Relaxed structures: Pnnm NiSb2(110) on P63/mmc Mg(0001)

4 cells of NiSb2(110) on 15 of Mg(0001), with [1-12] along [7-5-20]; the film is strained by +2.1% and +0.2% in the plane and −0.7% along its normal. The learned potential PET-MAD placed the film on the substrate, for up to three pairs of terminations. DFT then relaxed up to 6 Å on each side of the interface, with the rest of the substrate held and the rest of the film rigid, and the same atoms of each slab alone.

The interface (75 Mg, 24 Ni and 48 Sb atoms), relaxed in r2SCAN+rVV10:
147
Lattice="-3.1418 10.8834 0 -10.9962 -2.7208 0 0 0 35.84" pbc="T T F"
Mg -9.425 -1.814 6.52
Mg -10.996 0.907 6.52
Mg -7.854 0.907 6.52
Mg -4.712 0.907 6.52
Mg -1.571 0.907 6.52
Mg -12.567 3.628 6.52
Mg -9.425 3.628 6.52
Mg -6.283 3.628 6.52
Mg -3.142 3.628 6.52
Mg -10.996 6.349 6.52
Mg -7.854 6.349 6.52
Mg -4.713 6.349 6.52
Mg -9.425 9.07 6.52
Mg -6.283 9.07 6.52
Mg -3.142 9.07 6.52
Mg -10.995 -0.908 9.136
Mg -7.853 -0.908 9.136
Mg -4.711 -0.908 9.136
Mg -9.424 1.813 9.136
Mg -6.282 1.813 9.136
Mg -3.14 1.813 9.136
Mg -10.995 4.534 9.136
Mg -7.853 4.534 9.136
Mg -4.711 4.534 9.136
Mg -1.57 4.534 9.136
Mg -12.566 7.255 9.136
Mg -9.424 7.255 9.136
Mg -6.282 7.255 9.136
Mg -3.14 7.255 9.136
Mg -4.711 9.975 9.136
Mg -9.425 -1.814 11.733
Mg -10.996 0.907 11.733
Mg -7.854 0.907 11.733
Mg -4.713 0.907 11.733
Mg -1.571 0.907 11.733
Mg -12.567 3.628 11.733
Mg -9.425 3.628 11.733
Mg -6.283 3.628 11.733
Mg -3.142 3.628 11.733
Mg -10.996 6.349 11.733
Mg -7.854 6.349 11.733
Mg -4.713 6.349 11.733
Mg -9.425 9.07 11.733
Mg -6.283 9.069 11.733
Mg -3.142 9.069 11.733
Mg -4.715 -0.929 14.182
Mg -9.407 7.273 14.18
Mg -6.287 1.778 14.288
Mg -3.098 1.808 14.279
Mg -10.968 4.502 14.278
Mg -4.73 4.548 14.254
Mg -1.523 4.507 14.316
Mg -7.908 4.601 14.342
Mg -12.534 7.278 14.289
Mg -6.375 7.308 14.331
Mg -3.159 7.266 14.254
Mg -4.792 9.987 14.34
Mg -10.945 -0.954 14.374
Mg -9.361 1.798 14.376
Mg -7.812 -0.93 14.493
Mg -4.573 0.645 16.666
Mg -6.348 3.659 16.669
Mg -10.688 6.357 16.666
Mg -4.858 6.439 16.689
Mg -3.193 9.113 16.672
Mg -3.213 3.567 16.79
Mg -12.543 3.725 16.785
Mg -8.869 8.751 16.824
Mg -10.899 0.848 16.901
Mg -1.483 0.998 17.032
Mg -9.464 3.504 17.058
Mg -9.518 -1.901 17.201
Mg -7.821 1.038 17.179
Mg -7.74 5.985 17.843
Mg -5.902 9.174 17.842
Sb -7.326 -1.189 18.924
Sb -5.324 2.228 18.869
Sb -3.362 5.589 18.909
Sb -12.43 6.25 18.869
Ni -7.532 3.455 19.142
Ni -3.599 10.268 19.138
Ni -4.917 -0.33 19.184
Ni -9.472 0.051 19.207
Ni -10.011 7.176 19.178
Ni -2.956 3.094 19.343
Ni -11.993 3.767 19.339
Ni -5.553 6.854 19.276
Sb -2.57 0.632 19.743
Sb -11.6 1.278 19.703
Sb -9.669 4.665 19.748
Sb -7.695 8.089 19.823
Sb -10.306 -1.749 20.805
Sb -8.33 1.669 20.808
Sb -6.362 5.019 20.831
Sb -4.368 8.473 20.83
Sb -5.891 0.26 21.537
Sb -11.008 7.726 21.535
Sb -3.925 3.649 21.598
Sb -12.959 4.328 21.597
Sb -11.567 1.259 22.625
Sb -2.545 0.577 22.65
Sb -9.608 4.67 22.653
Sb -7.657 8.07 22.699
Ni -6.676 -1.566 23.159
Ni -11.181 -1.236 23.151
Ni -4.706 1.824 23.179
Ni -9.213 2.173 23.153
Ni -2.742 5.233 23.19
Ni -7.253 5.569 23.156
Ni -11.769 5.918 23.178
Ni -5.288 8.972 23.156
Sb -8.828 -0.321 23.707
Sb -6.864 3.08 23.707
Sb -4.901 6.481 23.707
Sb -2.937 9.882 23.707
Sb -5.516 0.032 24.823
Sb -3.552 3.433 24.823
Sb -12.584 4.113 24.823
Sb -10.621 7.514 24.823
Sb -1.146 2.04 25.474
Sb -10.178 2.721 25.474
Sb -8.215 6.122 25.474
Sb -6.251 9.523 25.474
Sb -8.791 -0.349 26.685
Sb -6.827 3.052 26.685
Sb -4.864 6.453 26.685
Sb -2.9 9.854 26.685
Ni -1.943 0.231 27.034
Ni -10.976 0.912 27.034
Ni -9.012 4.313 27.034
Ni -7.048 7.714 27.034
Ni -6.429 0.557 27.067
Ni -4.466 3.958 27.067
Ni -2.502 7.359 27.067
Ni -11.535 8.039 27.067
Sb -4.107 1.485 27.8
Sb -2.143 4.886 27.8
Sb -11.176 5.566 27.8
Sb -9.212 8.967 27.8
Sb -0.835 1.858 28.706
Sb -9.867 2.538 28.706
Sb -7.904 5.939 28.706
Sb -5.94 9.34 28.706
Sb -7.369 1.087 29.315
Sb -5.405 4.488 29.315
Sb -3.441 7.889 29.315
Sb -12.474 8.569 29.315

The strained slab of Pnnm NiSb2(110) alone (24 Ni and 48 Sb atoms), relaxed in r2SCAN+rVV10:
72
Lattice="-3.1418 10.8834 0 -10.9962 -2.7208 0 0 0 24" pbc="T T F"
Sb -7.207 -1.258 6.722
Sb -5.244 2.143 6.722
Sb -3.28 5.544 6.722
Sb -12.313 6.224 6.722
Ni -4.904 -0.32 7.313
Ni -2.941 3.08 7.313
Ni -11.973 3.761 7.313
Ni -10.01 7.162 7.313
Ni -9.327 -0.034 7.368
Ni -7.364 3.367 7.368
Ni -5.4 6.768 7.368
Ni -3.436 10.169 7.368
Sb -2.499 0.558 7.516
Sb -11.532 1.239 7.516
Sb -9.568 4.64 7.516
Sb -7.605 8.041 7.516
Sb -10.224 -1.783 8.81
Sb -8.26 1.618 8.81
Sb -6.297 5.019 8.81
Sb -4.333 8.42 8.81
Sb -5.855 0.229 9.499
Sb -3.891 3.63 9.499
Sb -12.924 4.31 9.499
Sb -10.96 7.711 9.499
Sb -2.525 0.575 10.437
Sb -11.558 1.255 10.437
Sb -9.594 4.656 10.437
Sb -7.63 8.057 10.437
Ni -6.646 -1.581 11.132
Ni -11.164 -1.24 11.104
Ni -4.683 1.82 11.132
Ni -9.2 2.161 11.104
Ni -2.719 5.221 11.132
Ni -7.237 5.562 11.104
Ni -11.752 5.901 11.132
Ni -5.273 8.963 11.104
Sb -8.807 -0.331 11.655
Sb -6.844 3.07 11.655
Sb -4.88 6.471 11.655
Sb -2.917 9.872 11.655
Sb -5.495 0.021 12.771
Sb -3.532 3.422 12.771
Sb -12.564 4.103 12.771
Sb -10.601 7.504 12.771
Sb -1.126 2.03 13.422
Sb -10.158 2.71 13.422
Sb -8.195 6.111 13.422
Sb -6.231 9.512 13.422
Sb -8.771 -0.359 14.633
Sb -6.807 3.042 14.633
Sb -4.843 6.443 14.633
Sb -2.88 9.844 14.633
Ni -1.923 0.221 14.982
Ni -6.409 0.546 15.014
Ni -10.955 0.901 14.982
Ni -4.446 3.947 15.014
Ni -8.992 4.302 14.982
Ni -2.482 7.348 15.014
Ni -7.028 7.703 14.982
Ni -11.514 8.028 15.014
Sb -4.087 1.475 15.748
Sb -2.123 4.876 15.748
Sb -11.156 5.556 15.748
Sb -9.192 8.957 15.748
Sb -0.815 1.847 16.654
Sb -9.847 2.528 16.654
Sb -7.884 5.929 16.654
Sb -5.92 9.33 16.654
Sb -7.348 1.077 17.263
Sb -5.385 4.478 17.263
Sb -3.421 7.879 17.263
Sb -12.454 8.559 17.263

The interface (75 Mg, 24 Ni and 48 Sb atoms), relaxed in r2SCAN+rVV10:
147
Lattice="-3.1418 10.8834 0 -10.9962 -2.7208 0 0 0 38.4" pbc="T T F"
Mg -9.425 -1.814 7.556
Mg -10.996 0.907 7.556
Mg -7.854 0.907 7.556
Mg -4.712 0.907 7.556
Mg -1.571 0.907 7.556
Mg -12.567 3.628 7.556
Mg -9.425 3.628 7.556
Mg -6.283 3.628 7.556
Mg -3.142 3.628 7.556
Mg -10.996 6.349 7.556
Mg -7.854 6.349 7.556
Mg -4.713 6.349 7.556
Mg -9.425 9.07 7.556
Mg -6.283 9.07 7.556
Mg -3.142 9.07 7.556
Mg -10.995 -0.908 10.172
Mg -7.853 -0.908 10.172
Mg -4.711 -0.908 10.172
Mg -9.424 1.813 10.172
Mg -6.282 1.813 10.172
Mg -3.14 1.813 10.172
Mg -10.995 4.534 10.172
Mg -7.853 4.534 10.172
Mg -4.711 4.534 10.172
Mg -1.57 4.534 10.172
Mg -12.566 7.255 10.172
Mg -9.424 7.255 10.172
Mg -6.282 7.255 10.172
Mg -3.14 7.255 10.172
Mg -4.711 9.975 10.172
Mg -9.425 -1.814 12.769
Mg -10.996 0.907 12.769
Mg -7.854 0.907 12.769
Mg -4.713 0.907 12.769
Mg -1.571 0.907 12.769
Mg -12.567 3.628 12.769
Mg -9.425 3.628 12.769
Mg -6.283 3.628 12.769
Mg -3.142 3.628 12.769
Mg -10.996 6.349 12.769
Mg -7.854 6.349 12.769
Mg -4.713 6.349 12.769
Mg -9.425 9.07 12.769
Mg -6.283 9.069 12.769
Mg -3.142 9.069 12.769
Mg -11.005 -0.885 15.105
Mg -6.307 7.255 15.099
Mg -4.733 9.989 15.055
Mg -9.432 1.835 15.209
Mg -7.878 4.526 15.201
Mg -4.759 -0.869 15.363
Mg -3.194 1.836 15.363
Mg -11.02 4.548 15.401
Mg -1.608 4.555 15.381
Mg -9.461 7.279 15.378
Mg -12.631 7.285 15.707
Mg -3.2 7.296 15.712
Mg -7.966 -0.852 15.799
Mg -4.815 4.603 15.771
Mg -6.38 1.873 16.112
Mg -0.892 0.435 17.469
Mg -5.545 8.714 17.462
Mg -10.606 0.493 17.644
Mg -7.285 6.199 17.622
Mg -9.001 3.394 17.774
Mg -2.961 3.519 18.017
Mg -9.213 8.955 18.023
Mg -4.194 0.615 18.142
Mg -12.404 3.538 18.098
Mg -10.833 6.249 18.087
Mg -9.212 -2.017 18.956
Mg -7.694 0.764 19.042
Mg -6.077 3.566 19.042
Mg -4.435 6.272 18.959
Mg -2.879 8.915 19.016
Sb -1.724 1.538 19.832
Sb -6.873 8.937 19.842
Sb -10.643 2.135 19.893
Sb -8.72 5.481 19.891
Sb -5.058 1.138 20.905
Sb -3.035 4.483 20.883
Sb -11.981 5.138 20.891
Sb -10.089 8.602 20.885
Ni -3.369 7 21.443
Ni -2.844 -0.137 21.485
Ni -11.834 0.531 21.524
Ni -7.922 7.312 21.524
Ni -12.43 7.628 21.45
Ni -7.317 0.159 21.586
Ni -5.337 3.587 21.581
Ni -9.839 3.899 21.562
Sb -9.66 -0.755 21.865
Sb -7.671 2.649 21.906
Sb -5.721 6.072 21.869
Sb -3.795 9.48 21.888
Sb -1.978 1.623 23.15
Sb -11.032 2.312 23.178
Sb -9.06 5.726 23.178
Sb -7.078 9.115 23.151
Sb -2.468 6.453 23.739
Sb -11.505 7.121 23.742
Sb -6.357 -0.381 23.798
Sb -4.392 3.025 23.796
Sb -9.669 -0.74 24.815
Sb -7.701 2.666 24.839
Sb -5.735 6.073 24.817
Sb -3.776 9.469 24.827
Ni -1.022 1.077 25.412
Ni -5.539 1.417 25.415
Ni -10.054 1.758 25.412
Ni -3.575 4.818 25.415
Ni -8.091 5.159 25.412
Ni -12.608 5.498 25.415
Ni -6.127 8.56 25.412
Ni -10.644 8.899 25.415
Sb -3.372 0.169 26.044
Sb -1.408 3.57 26.044
Sb -10.441 4.25 26.044
Sb -8.477 7.651 26.044
Sb -6.697 -0.18 27.058
Sb -4.734 3.221 27.058
Sb -2.77 6.622 27.058
Sb -11.803 7.302 27.058
Sb -11.07 -2.193 27.695
Sb -9.106 1.208 27.695
Sb -7.143 4.609 27.695
Sb -5.179 8.01 27.695
Sb -3.37 0.162 28.959
Sb -1.407 3.563 28.959
Sb -10.439 4.243 28.959
Sb -8.476 7.644 28.959
Ni -5.739 -0.737 29.243
Ni -3.776 2.664 29.243
Ni -1.812 6.065 29.243
Ni -10.845 6.745 29.243
Ni -10.222 -0.417 29.268
Ni -8.259 2.984 29.268
Ni -6.295 6.385 29.268
Ni -4.331 9.786 29.268
Sb -8.063 -1.658 30.053
Sb -6.099 1.743 30.053
Sb -4.136 5.144 30.053
Sb -13.168 5.824 30.053
Sb -11.03 -2.219 30.886
Sb -9.067 1.182 30.886
Sb -7.103 4.583 30.886
Sb -5.14 7.984 30.886

The strained slab of Pnnm NiSb2(110) alone (24 Ni and 48 Sb atoms), relaxed in r2SCAN+rVV10:
72
Lattice="-3.1418 10.8834 0 -10.9962 -2.7208 0 0 0 24" pbc="T T F"
Sb -2.064 1.665 6.537
Sb -9.124 5.772 6.538
Sb -7.292 9.234 6.567
Sb -9.777 1.599 6.896
Sb -4.987 1.223 7.202
Sb -10.198 8.529 7.206
Sb -3.007 4.514 7.472
Sb -12.059 5.161 7.472
Ni -7.638 0.362 8.146
Ni -3.397 6.984 8.138
Ni -2.889 -0.118 8.162
Ni -11.871 0.519 8.18
Ni -5.301 3.659 8.158
Ni -9.888 3.953 8.181
Ni -7.989 7.376 8.161
Ni -12.466 7.574 8.159
Sb -5.79 6.161 8.418
Sb -3.881 9.468 8.419
Sb -9.82 -0.897 8.59
Sb -7.637 2.881 8.59
Sb -11.097 2.362 9.745
Sb -2.02 1.629 9.758
Sb -9.065 5.749 9.758
Sb -7.152 9.154 9.755
Sb -6.462 -0.315 10.275
Sb -4.412 3.056 10.363
Sb -2.51 6.472 10.372
Sb -11.498 7.107 10.363
Sb -5.788 6.101 11.358
Sb -3.827 9.498 11.358
Sb -9.708 -0.702 11.465
Sb -7.749 2.69 11.465
Ni -1.059 1.101 12.006
Ni -5.576 1.441 12.009
Ni -10.092 1.782 12.006
Ni -3.613 4.842 12.009
Ni -8.128 5.183 12.006
Ni -12.645 5.522 12.009
Ni -6.165 8.584 12.006
Ni -10.681 8.923 12.009
Sb -3.409 0.193 12.639
Sb -1.445 3.594 12.639
Sb -10.478 4.274 12.639
Sb -8.514 7.675 12.639
Sb -6.735 -0.156 13.653
Sb -4.771 3.245 13.653
Sb -2.808 6.646 13.653
Sb -11.84 7.326 13.653
Sb -11.107 -2.169 14.29
Sb -9.144 1.232 14.29
Sb -7.18 4.633 14.29
Sb -5.217 8.034 14.29
Sb -3.408 0.186 15.554
Sb -1.444 3.587 15.554
Sb -10.477 4.267 15.554
Sb -8.513 7.668 15.554
Ni -5.777 -0.713 15.838
Ni -3.813 2.688 15.838
Ni -1.849 6.089 15.838
Ni -10.882 6.769 15.838
Ni -10.26 -0.393 15.863
Ni -8.296 3.008 15.863
Ni -6.332 6.409 15.863
Ni -4.369 9.81 15.863
Sb -8.1 -1.634 16.647
Sb -6.137 1.767 16.647
Sb -4.173 5.168 16.647
Sb -13.205 5.848 16.647
Sb -11.068 -2.195 17.481
Sb -9.104 1.206 17.481
Sb -7.141 4.607 17.481
Sb -5.177 8.008 17.481

The interface (75 Mg, 24 Ni and 48 Sb atoms), relaxed in r2SCAN+rVV10:
147
Lattice="-3.1418 10.8834 0 -10.9962 -2.7208 0 0 0 36" pbc="T T F"
Mg -9.425 -1.814 6.541
Mg -10.996 0.907 6.541
Mg -7.854 0.907 6.541
Mg -4.712 0.907 6.541
Mg -1.571 0.907 6.541
Mg -12.567 3.628 6.541
Mg -9.425 3.628 6.541
Mg -6.283 3.628 6.541
Mg -3.142 3.628 6.541
Mg -10.996 6.349 6.541
Mg -7.854 6.349 6.541
Mg -4.713 6.349 6.541
Mg -9.425 9.07 6.541
Mg -6.283 9.07 6.541
Mg -3.142 9.07 6.541
Mg -10.995 -0.908 9.157
Mg -7.853 -0.908 9.157
Mg -4.711 -0.908 9.157
Mg -9.424 1.813 9.157
Mg -6.282 1.813 9.157
Mg -3.14 1.813 9.157
Mg -10.995 4.534 9.157
Mg -7.853 4.534 9.157
Mg -4.711 4.534 9.157
Mg -1.57 4.534 9.157
Mg -12.566 7.255 9.157
Mg -9.424 7.255 9.157
Mg -6.282 7.255 9.157
Mg -3.14 7.255 9.157
Mg -4.711 9.975 9.157
Mg -9.425 -1.814 11.754
Mg -10.996 0.907 11.754
Mg -7.854 0.907 11.754
Mg -4.713 0.907 11.754
Mg -1.571 0.907 11.754
Mg -12.567 3.628 11.754
Mg -9.425 3.628 11.754
Mg -6.283 3.628 11.754
Mg -3.142 3.628 11.754
Mg -10.996 6.349 11.754
Mg -7.854 6.349 11.754
Mg -4.713 6.349 11.754
Mg -9.425 9.07 11.754
Mg -6.283 9.069 11.754
Mg -3.142 9.069 11.754
Mg -4.708 4.527 14.085
Mg -6.287 1.747 14.218
Mg -3.09 7.288 14.212
Mg -10.991 -0.913 14.265
Mg -7.81 -0.935 14.321
Mg -9.411 1.805 14.292
Mg -7.837 4.529 14.338
Mg -12.523 7.227 14.318
Mg -6.272 7.239 14.34
Mg -4.701 9.964 14.293
Mg -4.712 -0.894 14.438
Mg -11.013 4.525 14.436
Mg -3.22 1.867 14.459
Mg -1.659 4.574 14.46
Mg -9.381 7.226 14.53
Mg -5.861 3.497 16.513
Mg -4.383 6.04 16.506
Mg -10.953 0.88 16.73
Mg -1.531 0.876 16.731
Mg -9.32 -1.886 16.756
Mg -9.396 3.58 16.844
Mg -3.129 8.832 16.844
Mg -7.654 1.005 16.853
Mg -6.229 9.06 16.855
Mg -7.572 6.176 17.2
Mg -10.938 6.333 17.193
Mg -9.387 9.02 17.188
Mg -4.654 0.808 17.356
Mg -12.453 3.616 17.37
Mg -2.972 3.521 17.606
Sb -7.267 3.462 18.876
Sb -5.082 7.247 18.875
Sb -9.244 -0.012 18.988
Sb -14.056 7.979 18.987
Sb -2.56 1.003 19.54
Sb -11.596 1.674 19.542
Sb -9.634 5.086 19.529
Sb -7.673 8.481 19.53
Sb -5.853 0.615 20.381
Sb -3.911 4.046 20.433
Sb -12.907 4.724 20.384
Sb -10.916 8.09 20.433
Ni -6.245 3.104 21.145
Ni -4.263 6.538 21.145
Ni -3.679 -0.618 21.182
Ni -8.181 -0.304 21.192
Ni -1.741 2.791 21.201
Ni -10.753 3.455 21.182
Ni -8.764 6.847 21.188
Ni -13.275 7.198 21.192
Sb -8.595 2.183 21.711
Sb -6.607 5.602 21.691
Sb -4.64 9.034 21.711
Sb -10.558 -1.186 21.755
Sb -2.916 1.193 22.83
Sb -11.94 1.888 22.83
Sb -9.956 5.269 22.822
Sb -7.994 8.668 22.822
Sb -7.255 -0.826 23.436
Sb -5.326 2.589 23.414
Sb -3.355 6.004 23.414
Sb -12.358 6.661 23.435
Sb -10.627 -1.154 24.567
Sb -8.663 2.247 24.567
Sb -6.7 5.649 24.567
Sb -4.736 9.05 24.567
Ni -1.988 0.664 25.126
Ni -6.488 1.004 25.097
Ni -11.02 1.344 25.126
Ni -4.524 4.405 25.097
Ni -9.057 4.745 25.126
Ni -2.561 7.806 25.097
Ni -7.093 8.146 25.126
Ni -11.594 8.486 25.097
Sb -4.339 -0.243 25.792
Sb -2.375 3.158 25.792
Sb -11.408 3.838 25.792
Sb -9.444 7.239 25.792
Sb -7.686 -0.57 26.733
Sb -5.722 2.831 26.733
Sb -3.759 6.232 26.733
Sb -12.791 6.912 26.733
Sb -1.066 0.131 27.424
Sb -10.099 0.811 27.424
Sb -8.135 4.212 27.424
Sb -6.171 7.613 27.424
Sb -4.346 -0.243 28.692
Sb -2.382 3.158 28.692
Sb -11.415 3.838 28.692
Sb -9.451 7.239 28.692
Ni -6.756 -1.12 28.942
Ni -11.168 -0.839 28.863
Ni -4.792 2.281 28.942
Ni -9.204 2.562 28.863
Ni -2.829 5.682 28.942
Ni -7.24 5.963 28.863
Ni -11.861 6.362 28.942
Ni -5.277 9.365 28.863
Sb -9.064 -2.054 29.49
Sb -7.101 1.347 29.49
Sb -5.137 4.748 29.49
Sb -3.174 8.149 29.49

The strained slab of Pnnm NiSb2(110) alone (24 Ni and 48 Sb atoms), relaxed in r2SCAN+rVV10:
72
Lattice="-3.1418 10.8834 0 -10.9962 -2.7208 0 0 0 24" pbc="T T F"
Sb -9.418 -0.112 6.737
Sb -6.996 4.085 6.737
Sb -5.491 6.691 6.737
Sb -14.064 8.166 6.737
Sb -2.608 1.059 7.362
Sb -11.675 1.681 7.362
Sb -9.678 5.141 7.362
Sb -7.748 8.483 7.362
Sb -5.882 0.644 8.391
Sb -3.885 4.026 8.441
Sb -12.951 4.726 8.391
Sb -10.954 8.107 8.441
Ni -3.684 -0.626 9.009
Ni -8.216 -0.276 8.979
Ni -6.253 3.126 8.979
Ni -10.753 3.455 9.009
Ni -4.289 6.526 8.979
Ni -13.322 7.207 8.979
Ni -1.766 2.801 9.092
Ni -8.835 6.883 9.092
Sb -10.582 -1.177 9.433
Sb -8.588 2.206 9.449
Sb -6.654 5.625 9.433
Sb -4.66 9.008 9.449
Sb -2.898 1.157 10.629
Sb -11.905 1.882 10.629
Sb -9.967 5.239 10.629
Sb -7.978 8.684 10.629
Sb -7.269 -0.808 11.221
Sb -5.315 2.576 11.221
Sb -3.341 5.994 11.221
Sb -12.384 6.657 11.221
Sb -10.582 -1.185 12.363
Sb -8.618 2.216 12.363
Sb -6.654 5.617 12.363
Sb -4.691 9.018 12.363
Ni -1.942 0.632 12.922
Ni -6.443 0.973 12.893
Ni -10.975 1.313 12.922
Ni -4.479 4.374 12.893
Ni -9.011 4.714 12.922
Ni -2.516 7.775 12.893
Ni -7.048 8.115 12.922
Ni -11.548 8.455 12.893
Sb -4.293 -0.274 13.588
Sb -2.33 3.127 13.588
Sb -11.362 3.807 13.588
Sb -9.399 7.208 13.588
Sb -7.641 -0.601 14.529
Sb -5.677 2.8 14.529
Sb -3.714 6.201 14.529
Sb -12.746 6.881 14.529
Sb -1.021 0.1 15.22
Sb -10.053 0.78 15.22
Sb -8.09 4.181 15.22
Sb -6.126 7.582 15.22
Sb -4.301 -0.274 16.488
Sb -2.337 3.127 16.488
Sb -11.37 3.807 16.488
Sb -9.406 7.208 16.488
Ni -6.711 -1.151 16.738
Ni -11.122 -0.87 16.659
Ni -4.747 2.25 16.738
Ni -9.159 2.531 16.659
Ni -2.783 5.651 16.738
Ni -7.195 5.932 16.659
Ni -11.816 6.332 16.738
Ni -5.232 9.334 16.659
Sb -9.019 -2.085 17.286
Sb -7.056 1.316 17.286
Sb -5.092 4.717 17.286
Sb -3.128 8.118 17.286
